Relaxed crystal structures

Gd2MoO5 (P63/mmc), relaxed in r2SCAN:
{"group": "P6_3/mmc", "cell": {"a": 3.623, "c": 17.862}, "sites": [["Gd", "4f", "1/3", "2/3", 0.6609], ["Mo", "2a", 0, 0, 0], ["O", "2c", "1/3", "2/3", 0.25], ["O", "4e", 0, 0, 0.1209], ["O", "4f", "1/3", "2/3", 0.5336]]}

Gd2MoO5 (C2/m), relaxed in r2SCAN:
{"group": "I2/m", "cell": {"a": 8.512, "b": 5.722, "c": 9.014, "beta": 86.36}, "sites": [["Gd", "4i", 0.3212, 0.5, 0.1234], ["Gd", "4i", 0.9236, 0.5, 0.3221], ["Mo", "4g", 0, 0.2096, 0], ["O", "4h", 0, 0.2501, 0.5], ["O", "8j", 0.1002, 0.2497, 0.1913], ["O", "4i", 0.8322, 0, 0.0904], ["O", "4i", 0.8535, 0.5, 0.074]]}

Gd2MoO5 (P4/m), relaxed in r2SCAN:
{"group": "P4/m", "cell": {"a": 12.187, "c": 5.881}, "sites": [["Gd", "4k", 0.1131, 0.2025, 0.5], ["Gd", "4k", 0.6141, 0.696, 0.5], ["Gd", "4j", 0.7278, 0.9043, 0], ["Gd", "4j", 0.6167, 0.2221, 0], ["Mo", "2g", 0, 0, 0.1887], ["Mo", "2h", 0.5, 0.5, 0.1858], ["Mo", "4i", 0.5, 0, 0.2814], ["O", "8l", 0.1511, 0.0433, 0.2719], ["O", "8l", 0.6554, 0.54, 0.2609], ["O", "8l", 0.6418, 0.0535, 0.2414], ["O", "4k", 0.4569, 0.1163, 0.5], ["O", "4j", 0.4625, 0.1038, 0], ["O", "8l", 0.2572, 0.2438, 0.2472]]}

Gd2MoO5 (P21/c), relaxed in r2SCAN:
{"group": "P2_1/c", "cell": {"a": 3.866, "b": 10.528, "c": 11.931, "beta": 108.44}, "sites": [["Gd", "4e", 0.0016, 0.1153, 0.2259], ["Gd", "4e", 0.3174, 0.1356, 0.5554], ["Mo", "4e", 0.3428, 0.6681, 0.6178], ["O", "4e", 0.1498, 0.5057, 0.8969], ["O", "4e", 0.1509, 0.2326, 0.8847], ["O", "4e", 0.1873, 0.7295, 0.4554], ["O", "4e", 0.4414, 0.0036, 0.1564], ["O", "4e", 0.4906, 0.7436, 0.2674]]}

Gd2MoO5 (C2/m), relaxed in r2SCAN:
{"group": "I2/m", "cell": {"a": 25.556, "b": 5.805, "c": 8.844, "beta": 87.74}, "sites": [["Gd", "4i", 0.1055, 0.5, 0.0916], ["Gd", "4i", 0.9729, 0.5, 0.3105], ["Gd", "4i", 0.4432, 0.5, 0.1275], ["Gd", "4i", 0.2267, 0.5, 0.8719], ["Gd", "4i", 0.3059, 0.5, 0.3289], ["Gd", "4i", 0.3677, 0.5, 0.6738], ["Mo", "4g", 0, 0.1882, 0], ["Mo", "8j", 0.3345, 0.2146, 0.0061], ["O", "8j", 0.0357, 0.2625, 0.1902], ["O", "8j", 0.9329, 0.2627, 0.1137], ["O", "8j", 0.3651, 0.2512, 0.1973], ["O", "8j", 0.301, 0.2521, 0.8158], ["O", "4i", 0.2798, 0, 0.0917], ["O", "4i", 0.3887, 0, 0.9239], ["O", "4i", 0.2856, 0.5, 0.0743], ["O", "4i", 0.3822, 0.5, 0.9342], ["O", "4h", 0, 0.2488, 0.5], ["O", "8j", 0.3297, 0.2499, 0.5036]]}

Gd2MoO5 (P42/m), relaxed in r2SCAN:
{"group": "P4_2/m", "cell": {"a": 8.745, "c": 5.763}, "sites": [["Gd", "4j", 0.3168, 0.6078, 0.5], ["Gd", "4j", 0.8967, 0.8299, 0.5], ["Mo", "4i", 0, 0.5, 0.2076], ["O", "2e", 0, 0, 0.25], ["O", "2f", 0.5, 0.5, 0.25], ["O", "8k", 0.1182, 0.6908, 0.2478], ["O", "4j", 0.8474, 0.598, 0], ["O", "4j", 0.8628, 0.5758, 0.5]]}

Gd2MoO5 (P2/m), relaxed in r2SCAN:
{"group": "P2/m", "cell": {"a": 8.546, "b": 5.872, "c": 8.731, "beta": 88.47}, "sites": [["Gd", "2n", 0.3148, 0.5, 0.0909], ["Gd", "2n", 0.9193, 0.5, 0.3105], ["Gd", "2m", 0.8286, 0, 0.6273], ["Gd", "2m", 0.3916, 0, 0.8324], ["Mo", "2i", 0, 0.1871, 0], ["Mo", "2l", 0.5, 0.2813, 0.5], ["O", "4o", 0.1094, 0.265, 0.1917], ["O", "4o", 0.8028, 0.2652, 0.1152], ["O", "4o", 0.5901, 0.2416, 0.6892], ["O", "2n", 0.3389, 0.5, 0.5757], ["O", "2m", 0.3547, 0, 0.5675], ["O", "2k", 0, 0.2472, 0.5], ["O", "2j", 0.5, 0.2485, 0]]}

Gd2MoO5 (C2/m), relaxed in r2SCAN:
{"group": "C2/m", "cell": {"a": 12.416, "b": 5.821, "c": 24.147, "beta": 88.52}, "sites": [["Gd", "4i", 0.0783, 0.5, 0.1012], ["Gd", "4i", 0.7893, 0.5, 0.0442], ["Gd", "4i", 0.4254, 0.5, 0.1511], ["Gd", "4i", 0.9844, 0.5, 0.2539], ["Gd", "4i", 0.324, 0.5, 0.3081], ["Gd", "4i", 0.1028, 0, 0.3499], ["Gd", "4i", 0.8805, 0.5, 0.3926], ["Gd", "4i", 0.2212, 0.5, 0.4472], ["Mo", "4g", 0, 0.1858, 0], ["Mo", "8j", 0.2065, 0.214, 0.1999], ["Mo", "4h", 0, 0.215, 0.5], ["O", "8j", 0.1471, 0.2586, 0.0296], ["O", "8j", 0.937, 0.2579, 0.0751], ["O", "8j", 0.3518, 0.2558, 0.2241], ["O", "8j", 0.0571, 0.2543, 0.1765], ["O", "4i", 0.1656, 0, 0.2605], ["O", "4i", 0.2439, 0, 0.1379], ["O", "4i", 0.1701, 0.5, 0.2528], ["O", "4i", 0.2397, 0.5, 0.1464], ["O", "8j", 0.4628, 0.2481, 0.3276], ["O", "8j", 0.7421, 0.2477, 0.3731], ["O", "8j", 0.8552, 0.2537, 0.476], ["O", "4i", 0.0411, 0, 0.4394], ["O", "4i", 0.0356, 0.5, 0.4469]]}

Gd2MoO5 (C2/m), relaxed in r2SCAN:
{"group": "C2/m", "cell": {"a": 12.388, "b": 5.831, "c": 19.353, "beta": 69.62}, "sites": [["Gd", "4i", 0.0122, 0.5, 0.1345], ["Gd", "4i", 0.7584, 0.5, 0.0601], ["Gd", "4i", 0.3246, 0.5, 0.1998], ["Gd", "4i", 0.815, 0.5, 0.337], ["Gd", "4i", 0.1158, 0.5, 0.4144], ["Gd", "4i", 0.8602, 0, 0.4778], ["Mo", "4g", 0, 0.1859, 0], ["Mo", "8j", 0.0711, 0.2128, 0.2681], ["O", "8j", 0.1275, 0.259, 0.0389], ["O", "8j", 0.8869, 0.2586, 0.0998], ["O", "8j", 0.203, 0.2534, 0.2936], ["O", "8j", 0.9418, 0.2519, 0.2337], ["O", "4i", 0.9912, 0, 0.3489], ["O", "4i", 0.149, 0, 0.1843], ["O", "4i", 0.0013, 0.5, 0.3373], ["O", "4i", 0.1406, 0.5, 0.1953], ["O", "8j", 0.248, 0.2485, 0.4289], ["O", "4h", 0, 0.2513, 0.5]]}

Gd2MoO5 (C2/m), relaxed in r2SCAN:
{"group": "C2/m", "cell": {"a": 19.371, "b": 5.817, "c": 11.89, "beta": 102.12}, "sites": [["Gd", "4i", 0.8966, 0.5, 0.1113], ["Gd", "4i", 0.0937, 0.5, 0.2099], ["Gd", "4i", 0.9077, 0.5, 0.4937], ["Gd", "4i", 0.6938, 0.5, 0.0441], ["Gd", "4i", 0.6947, 0.5, 0.4188], ["Gd", "4i", 0.0085, 0, 0.3409], ["Mo", "4g", 0, 0.1856, 0], ["Mo", "8j", 0.7998, 0.2129, 0.2686], ["O", "8j", 0.9925, 0.2552, 0.1623], ["O", "8j", 0.8964, 0.2583, 0.9531], ["O", "8j", 0.7987, 0.2532, 0.4262], ["O", "8j", 0.7979, 0.2524, 0.1055], ["O", "4i", 0.7179, 0, 0.2396], ["O", "4i", 0.8817, 0, 0.2944], ["O", "4i", 0.7286, 0.5, 0.2424], ["O", "4i", 0.8706, 0.5, 0.2915], ["O", "8j", 0.1034, 0.2477, 0.3604], ["O", "4h", 0, 0.2482, 0.5]]}

Gd2MoO5 (I4/m), relaxed in r2SCAN:
{"group": "I4/m", "cell": {"a": 8.664, "c": 5.824}, "sites": [["Gd", "8h", 0.1066, 0.3235, 0], ["Mo", "4e", 0, 0, 0.2939], ["O", "4d", 0, 0.5, 0.25], ["O", "16i", 0.0968, 0.806, 0.2327]]}

Gd2MoO5 (Cm), relaxed in r2SCAN:
{"group": "Cm", "cell": {"a": 12.416, "b": 5.808, "c": 19.034, "beta": 107.56}, "sites": [["Gd", "2a", 0.151, 0.5, 0.135], ["Gd", "2a", 0.8248, 0.5, 0.0635], ["Gd", "2a", 0.5297, 0.5, 0.2002], ["Gd", "2a", 0.159, 0.5, 0.3421], ["Gd", "2a", 0.5348, 0.5, 0.4145], ["Gd", "2a", 0.3416, 0, 0.4709], ["Gd", "2a", 0.148, 0.5, 0.5268], ["Gd", "2a", 0.5243, 0.5, 0.5995], ["Gd", "2a", 0.1505, 0.5, 0.7371], ["Gd", "2a", 0.533, 0.5, 0.8131], ["Gd", "2a", 0.8329, 0.5, 0.871], ["Gd", "2a", 0.1851, 0.5, 0.9316], ["Mo", "4b", 0.0061, 0.187, 0.0013], ["Mo", "4b", 0.3449, 0.2143, 0.2705], ["Mo", "4b", 0.3389, 0.215, 0.6705], ["O", "4b", 0.17, 0.2573, 0.042], ["O", "4b", 0.9955, 0.2598, 0.1053], ["O", "4b", 0.8398, 0.2582, 0.9709], ["O", "4b", 0.0045, 0.2588, 0.9004], ["O", "4b", 0.5046, 0.2534, 0.302], ["O", "4b", 0.1828, 0.2523, 0.2402], ["O", "4b", 0.1778, 0.2534, 0.6371], ["O", "4b", 0.4989, 0.2554, 0.7001], ["O", "4b", 0.6861, 0.248, 0.4396], ["O", "4b", 0.996, 0.2478, 0.5004], ["O", "4b", 0.681, 0.2486, 0.8336], ["O", "2a", 0.3451, 0, 0.3515], ["O", "2a", 0.341, 0, 0.1887], ["O", "2a", 0.3441, 0.5, 0.3411], ["O", "2a", 0.3434, 0.5, 0.1996], ["O", "2a", 0.3388, 0, 0.5893], ["O", "2a", 0.3403, 0, 0.7515], ["O", "2a", 0.3383, 0.5, 0.5992], ["O", "2a", 0.3395, 0.5, 0.7414]]}
